Relaxed structures from a DFT study of the step GeH4(g) → GeH3* + H* (at the two atoms of one dimer (bare Si and bare Si)) on clean Si0.25Ge0.75(001)-2×1

They can include metastable forms, forms that only their symmetry keeps from distorting, and reference structures, such as a clean host or a free molecule. Many lattices were held, and may come from another functional. Learned potentials proposed many of the starting structures, and made any amorphous part.

A slab (84 Ge, 36 H and 29 Si atoms), relaxed in r2SCAN+rVV10 with the first 64 atoms held:
149
Lattice="15.8444 0 0 0 15.8444 0 0 0 22" pbc="T T F"
H 1.981 0.81 4.75
H 5.942 0.81 4.75
H 9.903 0.81 4.75
H 13.864 0.81 4.75
H 1.981 3.152 4.75
H 5.942 3.152 4.75
H 9.903 3.152 4.75
H 13.864 3.152 4.75
H 1.981 4.771 4.75
H 5.942 4.809 4.782
H 9.903 4.771 4.75
H 13.864 4.771 4.75
H 1.981 7.113 4.75
H 5.942 7.075 4.782
H 9.903 7.113 4.75
H 13.864 7.113 4.75
H 1.981 8.732 4.75
H 5.942 8.732 4.75
H 9.903 8.732 4.75
H 13.864 8.77 4.782
H 13.864 11.036 4.782
H 1.981 11.074 4.75
H 5.942 11.074 4.75
H 9.903 11.074 4.75
H 1.981 12.731 4.782
H 5.942 12.731 4.782
H 9.903 12.693 4.75
H 13.864 12.693 4.75
H 1.981 14.997 4.782
H 5.942 14.997 4.782
H 9.903 15.035 4.75
H 13.864 15.035 4.75
Ge 1.981 1.981 5.75
Ge 5.942 1.981 5.75
Ge 9.903 1.981 5.75
Ge 13.864 1.981 5.75
Ge 1.981 5.942 5.75
Si 5.942 5.942 5.75
Ge 9.903 5.942 5.75
Ge 13.864 5.942 5.75
Ge 1.981 9.903 5.75
Ge 5.942 9.903 5.75
Ge 9.903 9.903 5.75
Si 13.864 9.903 5.75
Si 1.981 13.864 5.75
Si 5.942 13.864 5.75
Ge 9.903 13.864 5.75
Ge 13.864 13.864 5.75
Ge 0 1.981 7.151
Ge 3.961 1.981 7.151
Si 7.922 1.981 7.151
Ge 11.883 1.981 7.151
Ge 0 5.942 7.151
Si 3.961 5.942 7.151
Ge 7.922 5.942 7.151
Ge 11.883 5.942 7.151
Ge 0 9.903 7.151
Ge 3.961 9.903 7.151
Ge 7.922 9.903 7.151
Si 11.883 9.903 7.151
Ge 0 13.864 7.151
Ge 3.961 13.864 7.151
Si 7.922 13.864 7.151
Ge 11.883 13.864 7.151
Si 7.905 0.003 8.467
Ge 7.849 3.933 8.545
Ge 3.983 3.996 8.544
Ge 11.942 7.945 8.536
Ge 7.882 11.911 8.546
Si 11.906 11.855 8.491
Si 15.823 11.882 8.53
Ge 3.987 0.001 8.573
Ge 11.973 0.002 8.579
Si 15.828 0.004 8.551
Ge 11.893 3.958 8.577
Ge 15.77 3.962 8.563
Ge 0.025 7.922 8.582
Ge 3.993 7.894 8.554
Ge 7.904 7.919 8.567
Ge 3.947 11.881 8.578
Si 1.918 11.854 9.843
Si 1.96 15.831 9.824
Ge 9.887 15.798 9.826
Ge 9.854 3.941 9.889
Ge 1.948 3.984 9.867
Ge 9.936 7.945 9.888
Si 2.022 7.967 9.89
Ge 9.934 11.875 9.855
Ge 6.008 0.001 10.01
Si 13.936 0.029 10.019
Ge 13.894 7.919 10.043
Ge 13.845 11.894 9.952
Ge 13.833 3.926 10.09
Ge 5.915 3.974 10.08
Ge 5.957 7.917 10.063
Ge 5.923 11.894 10.058
Ge 1.976 1.945 11.204
Si 1.979 9.926 11.176
Si 9.879 9.916 11.211
Ge 1.985 13.85 11.18
Si 9.878 13.851 11.2
Ge 9.872 1.927 11.263
Ge 9.872 5.935 11.258
Ge 1.977 5.995 11.263
Ge 13.861 13.894 11.43
Si 13.865 1.927 11.462
Ge 5.905 1.968 11.517
Ge 13.92 5.94 11.53
Ge 5.965 9.909 11.514
Ge 13.879 9.928 11.463
Ge 5.965 13.882 11.522
Ge 5.982 5.955 11.561
Ge 11.76 9.861 12.737
Si 8.077 13.782 12.743
Ge 11.754 14.037 12.745
Ge 11.827 1.833 12.801
Si 3.825 1.852 12.773
Ge 0.044 2.092 12.791
Ge 11.815 6.006 12.817
Ge 3.833 9.823 12.762
Ge 0.134 9.97 12.769
Ge 8.084 9.986 12.802
Ge 0.078 13.711 12.806
Si 3.862 14.039 12.756
Ge 7.964 2.07 12.913
Si 0.111 5.831 12.853
Ge 8.066 5.901 12.905
Ge 3.89 6.082 12.881
Si 0.988 7.869 13.518
Si 8.92 15.832 13.534
Ge 2.972 3.942 13.604
Ge 2.984 11.967 13.567
Ge 10.813 11.951 13.578
Ge 0.985 15.832 13.599
Ge 10.891 3.921 13.657
Si 8.675 7.967 14.013
Si 11.076 7.95 14.027
Si 8.522 11.946 14.221
Ge 3.388 0.012 14.359
Ge 0.574 3.965 14.408
Ge 3.264 7.984 14.425
Ge 0.61 11.845 14.43
Ge 11.222 15.836 14.419
Ge 8.517 3.972 14.5
H 8.207 8.009 15.43
H 13.62 8.005 15.984
Ge 12.098 8.005 16.164
H 11.699 9.266 16.931
H 11.709 6.774 16.985

A slab (84 Ge, 36 H and 29 Si atoms), relaxed in rev-vdW-DF2 with the first 64 atoms held:
149
Lattice="15.8444 0 0 0 15.8444 0 0 0 22" pbc="T T F"
H 1.981 0.81 4.75
H 5.942 0.81 4.75
H 9.903 0.81 4.75
H 13.864 0.81 4.75
H 1.981 3.152 4.75
H 5.942 3.152 4.75
H 9.903 3.152 4.75
H 13.864 3.152 4.75
H 1.981 4.771 4.75
H 5.942 4.809 4.782
H 9.903 4.771 4.75
H 13.864 4.771 4.75
H 1.981 7.113 4.75
H 5.942 7.075 4.782
H 9.903 7.113 4.75
H 13.864 7.113 4.75
H 1.981 8.732 4.75
H 5.942 8.732 4.75
H 9.903 8.732 4.75
H 13.864 8.77 4.782
H 13.864 11.036 4.782
H 1.981 11.074 4.75
H 5.942 11.074 4.75
H 9.903 11.074 4.75
H 1.981 12.731 4.782
H 5.942 12.731 4.782
H 9.903 12.693 4.75
H 13.864 12.693 4.75
H 1.981 14.997 4.782
H 5.942 14.997 4.782
H 9.903 15.035 4.75
H 13.864 15.035 4.75
Ge 1.981 1.981 5.75
Ge 5.942 1.981 5.75
Ge 9.903 1.981 5.75
Ge 13.864 1.981 5.75
Ge 1.981 5.942 5.75
Si 5.942 5.942 5.75
Ge 9.903 5.942 5.75
Ge 13.864 5.942 5.75
Ge 1.981 9.903 5.75
Ge 5.942 9.903 5.75
Ge 9.903 9.903 5.75
Si 13.864 9.903 5.75
Si 1.981 13.864 5.75
Si 5.942 13.864 5.75
Ge 9.903 13.864 5.75
Ge 13.864 13.864 5.75
Ge 0 1.981 7.151
Ge 3.961 1.981 7.151
Si 7.922 1.981 7.151
Ge 11.883 1.981 7.151
Ge 0 5.942 7.151
Si 3.961 5.942 7.151
Ge 7.922 5.942 7.151
Ge 11.883 5.942 7.151
Ge 0 9.903 7.151
Ge 3.961 9.903 7.151
Ge 7.922 9.903 7.151
Si 11.883 9.903 7.151
Ge 0 13.864 7.151
Ge 3.961 13.864 7.151
Si 7.922 13.864 7.151
Ge 11.883 13.864 7.151
Si 7.905 0.003 8.474
Si 11.907 11.847 8.504
Ge 3.982 0.001 8.618
Ge 11.974 0.002 8.627
Si 15.827 0.004 8.578
Ge 7.841 3.927 8.582
Ge 3.98 4.003 8.575
Ge 11.887 3.956 8.619
Ge 15.762 3.961 8.609
Ge 0.037 7.921 8.62
Ge 3.988 7.887 8.593
Ge 7.909 7.918 8.609
Ge 11.942 7.95 8.573
Ge 3.939 11.881 8.614
Ge 7.885 11.918 8.583
Si 15.836 11.882 8.561
Ge 1.949 3.984 9.948
Si 1.916 11.848 9.91
Ge 9.952 11.869 9.916
Si 1.941 15.827 9.884
Ge 9.864 15.787 9.89
Ge 9.845 3.929 9.972
Ge 9.94 7.947 9.977
Si 2.023 7.971 9.971
Ge 13.846 11.892 9.982
Si 13.952 0.032 10.067
Ge 5.958 7.917 10.129
Ge 13.901 7.918 10.103
Ge 5.918 11.897 10.12
Ge 6.025 15.842 10.06
Ge 13.824 3.917 10.166
Ge 5.904 3.977 10.15
Ge 1.968 1.927 11.311
Si 1.982 9.93 11.266
Si 9.881 9.926 11.318
Ge 1.982 13.849 11.274
Si 9.868 13.841 11.291
Ge 9.857 1.908 11.389
Ge 9.878 5.924 11.383
Ge 1.983 6.002 11.386
Si 13.864 1.907 11.538
Ge 13.889 9.938 11.541
Ge 13.862 13.893 11.492
Ge 5.898 1.96 11.606
Ge 13.939 5.941 11.627
Ge 5.971 9.912 11.609
Ge 5.969 13.885 11.616
Ge 5.99 5.959 11.668
Si 3.824 1.827 12.894
Ge 11.844 1.801 12.927
Ge 0.019 2.102 12.921
Ge 3.831 9.809 12.883
Ge 11.772 9.871 12.859
Ge 0.142 9.976 12.888
Ge 8.088 10.021 12.941
Ge 0.063 13.678 12.931
Si 8.083 13.769 12.855
Si 3.866 14.071 12.867
Ge 11.756 14.072 12.851
Si 0.108 5.813 12.996
Ge 11.841 6.01 12.965
Ge 3.906 6.109 13.04
Ge 7.934 2.083 13.076
Ge 8.066 5.889 13.068
Ge 2.961 3.935 13.743
Si 0.994 7.855 13.658
Ge 2.971 11.984 13.698
Ge 10.786 11.972 13.725
Ge 0.988 15.824 13.746
Si 8.925 15.826 13.666
Ge 10.893 3.908 13.822
Si 8.673 7.985 14.162
Si 11.078 7.964 14.175
Si 8.461 11.976 14.434
Ge 3.432 0.01 14.559
Ge 0.532 3.96 14.612
Ge 3.276 8.006 14.646
Ge 0.578 11.83 14.633
Ge 11.242 15.827 14.63
Ge 8.487 3.971 14.737
H 8.204 8.037 15.595
H 13.682 8.026 16.084
Ge 12.152 8.027 16.304
H 11.784 6.788 17.146
H 11.773 9.299 17.089

A slab (84 Ge, 36 H and 29 Si atoms), relaxed in PBEsol with the first 64 atoms held:
149
Lattice="15.8444 0 0 0 15.8444 0 0 0 22" pbc="T T F"
H 1.981 0.81 4.75
H 5.942 0.81 4.75
H 9.903 0.81 4.75
H 13.864 0.81 4.75
H 1.981 3.152 4.75
H 5.942 3.152 4.75
H 9.903 3.152 4.75
H 13.864 3.152 4.75
H 1.981 4.771 4.75
H 5.942 4.809 4.782
H 9.903 4.771 4.75
H 13.864 4.771 4.75
H 1.981 7.113 4.75
H 5.942 7.075 4.782
H 9.903 7.113 4.75
H 13.864 7.113 4.75
H 1.981 8.732 4.75
H 5.942 8.732 4.75
H 9.903 8.732 4.75
H 13.864 8.77 4.782
H 13.864 11.036 4.782
H 1.981 11.074 4.75
H 5.942 11.074 4.75
H 9.903 11.074 4.75
H 1.981 12.731 4.782
H 5.942 12.731 4.782
H 9.903 12.693 4.75
H 13.864 12.693 4.75
H 1.981 14.997 4.782
H 5.942 14.997 4.782
H 9.903 15.035 4.75
H 13.864 15.035 4.75
Ge 1.981 1.981 5.75
Ge 5.942 1.981 5.75
Ge 9.903 1.981 5.75
Ge 13.864 1.981 5.75
Ge 1.981 5.942 5.75
Si 5.942 5.942 5.75
Ge 9.903 5.942 5.75
Ge 13.864 5.942 5.75
Ge 1.981 9.903 5.75
Ge 5.942 9.903 5.75
Ge 9.903 9.903 5.75
Si 13.864 9.903 5.75
Si 1.981 13.864 5.75
Si 5.942 13.864 5.75
Ge 9.903 13.864 5.75
Ge 13.864 13.864 5.75
Ge 0 1.981 7.151
Ge 3.961 1.981 7.151
Si 7.922 1.981 7.151
Ge 11.883 1.981 7.151
Ge 0 5.942 7.151
Si 3.961 5.942 7.151
Ge 7.922 5.942 7.151
Ge 11.883 5.942 7.151
Ge 0 9.903 7.151
Ge 3.961 9.903 7.151
Ge 7.922 9.903 7.151
Si 11.883 9.903 7.151
Ge 0 13.864 7.151
Ge 3.961 13.864 7.151
Si 7.922 13.864 7.151
Ge 11.883 13.864 7.151
Si 7.904 0.003 8.463
Ge 11.943 7.946 8.547
Si 11.907 11.852 8.49
Si 15.827 11.883 8.536
Ge 3.991 0.001 8.587
Ge 11.975 0.001 8.593
Si 15.827 0.004 8.552
Ge 7.842 3.931 8.557
Ge 3.98 3.999 8.552
Ge 11.887 3.956 8.59
Ge 15.762 3.962 8.577
Ge 0.032 7.921 8.593
Ge 3.995 7.891 8.564
Ge 7.908 7.919 8.579
Ge 3.946 11.881 8.586
Ge 7.883 11.914 8.558
Si 1.953 15.83 9.833
Ge 9.877 15.79 9.839
Ge 9.847 3.934 9.918
Ge 1.945 3.985 9.891
Ge 9.939 7.944 9.919
Si 2.026 7.97 9.912
Si 1.919 11.852 9.856
Ge 9.943 11.868 9.871
Ge 6.019 0 10.023
Si 13.946 0.028 10.027
Ge 13.844 11.892 9.953
Ge 13.824 3.922 10.113
Ge 5.907 3.976 10.101
Ge 5.96 7.917 10.081
Ge 13.899 7.915 10.059
Ge 5.921 11.898 10.076
Ge 1.971 1.935 11.232
Si 1.981 9.93 11.196
Si 9.885 9.918 11.249
Si 9.873 13.845 11.221
Ge 1.984 13.85 11.198
Ge 9.865 1.912 11.304
Ge 9.883 5.929 11.306
Ge 1.98 6.002 11.302
Ge 13.864 13.891 11.438
Si 13.868 1.916 11.477
Ge 5.901 1.965 11.54
Ge 5.969 9.911 11.537
Ge 13.883 9.931 11.476
Ge 5.964 13.887 11.548
Ge 13.929 5.938 11.56
Ge 5.987 5.958 11.593
Si 3.82 1.835 12.8
Ge 11.835 1.81 12.828
Ge 0.037 2.094 12.824
Ge 3.831 9.818 12.785
Ge 11.771 9.867 12.776
Ge 0.139 9.971 12.79
Ge 8.086 10.014 12.839
Ge 0.076 13.678 12.833
Si 8.08 13.773 12.764
Si 3.859 14.074 12.777
Ge 11.756 14.07 12.762
Si 0.112 5.804 12.897
Ge 11.831 6.014 12.874
Ge 3.896 6.106 12.927
Ge 7.951 2.085 12.963
Ge 8.07 5.894 12.957
Si 1.01 7.853 13.509
Si 8.943 15.838 13.525
Ge 2.957 3.945 13.608
Ge 2.966 11.984 13.563
Ge 10.788 11.973 13.575
Ge 0.999 15.818 13.605
Ge 10.877 3.912 13.668
Si 8.674 7.981 14.04
Si 11.068 7.963 14.078
Si 8.502 11.966 14.29
Ge 3.392 0.015 14.421
Ge 0.572 3.951 14.467
Ge 3.261 8.003 14.484
Ge 0.613 11.828 14.481
Ge 11.224 15.838 14.481
Ge 8.517 3.972 14.57
H 8.212 8.028 15.476
H 13.574 8.023 16.108
Ge 12.042 8.024 16.243
H 11.619 9.292 16.999
H 11.625 6.792 17.06
